Relaxed structures: Ru(0001) on Ti-ended Ti2SC(0001) (211 MAX structure)

The metal film is strained to fit the substrate, and the learned potential PET-MAD placed it. DFT then relaxed the substrate's upper half and the film's two nearest planes, with the rest of the film rigid.

The substrate's slab alone (18 C, 18 S and 36 Ti atoms), relaxed in r2SCAN+rVV10:
72
Lattice="-4.7932 8.302 0 -9.5863 0 0 0 0 29.2306" pbc="T T F"
S -7.989 0.922 5.5
S -4.793 0.922 5.5
S -1.598 0.922 5.5
S -9.587 3.69 5.5
S -6.391 3.69 5.5
S -3.196 3.69 5.5
S -11.184 6.457 5.5
S -7.989 6.457 5.5
S -4.793 6.457 5.5
Ti -9.587 1.845 7.005
Ti -6.392 1.845 7.005
Ti -3.196 1.845 7.005
Ti -11.185 4.612 7.005
Ti -7.99 4.612 7.005
Ti -4.794 4.612 7.005
Ti -12.783 7.38 7.005
Ti -9.587 7.38 7.005
Ti -6.392 7.38 7.005
C -6.391 0 8.258
C -3.196 0 8.258
C 0 0 8.258
C -7.989 2.768 8.258
C -4.793 2.768 8.258
C -1.598 2.768 8.258
C -9.587 5.535 8.258
C -6.391 5.535 8.258
C -3.196 5.535 8.258
Ti -7.989 0.922 9.351
Ti -4.793 0.922 9.351
Ti -1.598 0.922 9.351
Ti -9.586 3.69 9.351
Ti -6.391 3.69 9.351
Ti -3.195 3.69 9.351
Ti -11.184 6.457 9.351
Ti -7.989 6.457 9.351
Ti -4.793 6.457 9.351
S -9.586 1.845 11.041
S -6.391 1.845 11.041
S -3.195 1.845 11.041
S -11.184 4.612 11.041
S -7.989 4.612 11.041
S -4.793 4.612 11.041
S -12.782 7.38 11.041
S -9.586 7.38 11.041
S -6.391 7.38 11.041
Ti -7.988 0.922 12.718
Ti -4.793 0.922 12.718
Ti -1.598 0.922 12.718
Ti -9.586 3.69 12.718
Ti -6.391 3.69 12.718
Ti -3.195 3.69 12.718
Ti -11.184 6.457 12.718
Ti -7.989 6.457 12.718
Ti -4.793 6.457 12.718
C -6.391 0 13.901
C -3.195 0 13.901
C 0 0 13.901
C -7.989 2.767 13.901
C -4.793 2.767 13.901
C -1.598 2.767 13.901
C -9.586 5.534 13.901
C -6.391 5.534 13.901
C -3.195 5.534 13.901
Ti -9.587 1.845 14.904
Ti -6.391 1.845 14.904
Ti -3.196 1.845 14.904
Ti -11.184 4.612 14.904
Ti -7.989 4.612 14.904
Ti -4.794 4.612 14.904
Ti -12.782 7.379 14.904
Ti -9.587 7.379 14.904
Ti -6.391 7.379 14.904

The strained film alone (52 Ru atoms), relaxed in r2SCAN+rVV10:
52
Lattice="-4.7932 8.302 0 -9.5863 0 0 0 0 29.2306" pbc="T T F"
Ru -5.044 0.174 17.208
Ru -2.463 0.813 17.208
Ru -9.468 1.451 17.208
Ru -6.887 2.09 17.208
Ru -4.306 2.729 17.208
Ru -11.312 3.367 17.208
Ru -8.731 4.006 17.208
Ru -6.15 4.645 17.208
Ru -3.569 5.283 17.208
Ru -10.574 5.922 17.208
Ru -7.993 6.56 17.208
Ru -5.412 7.199 17.208
Ru -12.418 7.838 17.208
Ru -6.519 0.6 19.279
Ru -3.938 1.238 19.279
Ru -1.357 1.877 19.279
Ru -8.362 2.516 19.279
Ru -5.781 3.154 19.279
Ru -3.2 3.793 19.279
Ru -10.206 4.431 19.279
Ru -7.625 5.07 19.279
Ru -5.044 5.709 19.279
Ru -12.049 6.347 19.279
Ru -9.468 6.986 19.279
Ru -6.887 7.624 19.279
Ru -13.893 8.263 19.279
Ru -5.043 0.174 21.423
Ru -2.462 0.813 21.423
Ru -9.467 1.451 21.423
Ru -6.886 2.09 21.423
Ru -4.305 2.729 21.423
Ru -11.311 3.367 21.423
Ru -8.73 4.006 21.423
Ru -6.149 4.645 21.423
Ru -3.568 5.283 21.423
Ru -10.573 5.922 21.423
Ru -7.993 6.56 21.423
Ru -5.412 7.199 21.423
Ru -12.417 7.838 21.423
Ru -6.518 0.6 23.551
Ru -3.937 1.239 23.551
Ru -1.356 1.877 23.551
Ru -8.361 2.516 23.551
Ru -5.78 3.154 23.551
Ru -3.199 3.793 23.551
Ru -10.205 4.432 23.551
Ru -7.624 5.07 23.551
Ru -5.043 5.709 23.551
Ru -12.048 6.348 23.551
Ru -9.467 6.986 23.551
Ru -6.886 7.625 23.551
Ru -13.892 8.263 23.551
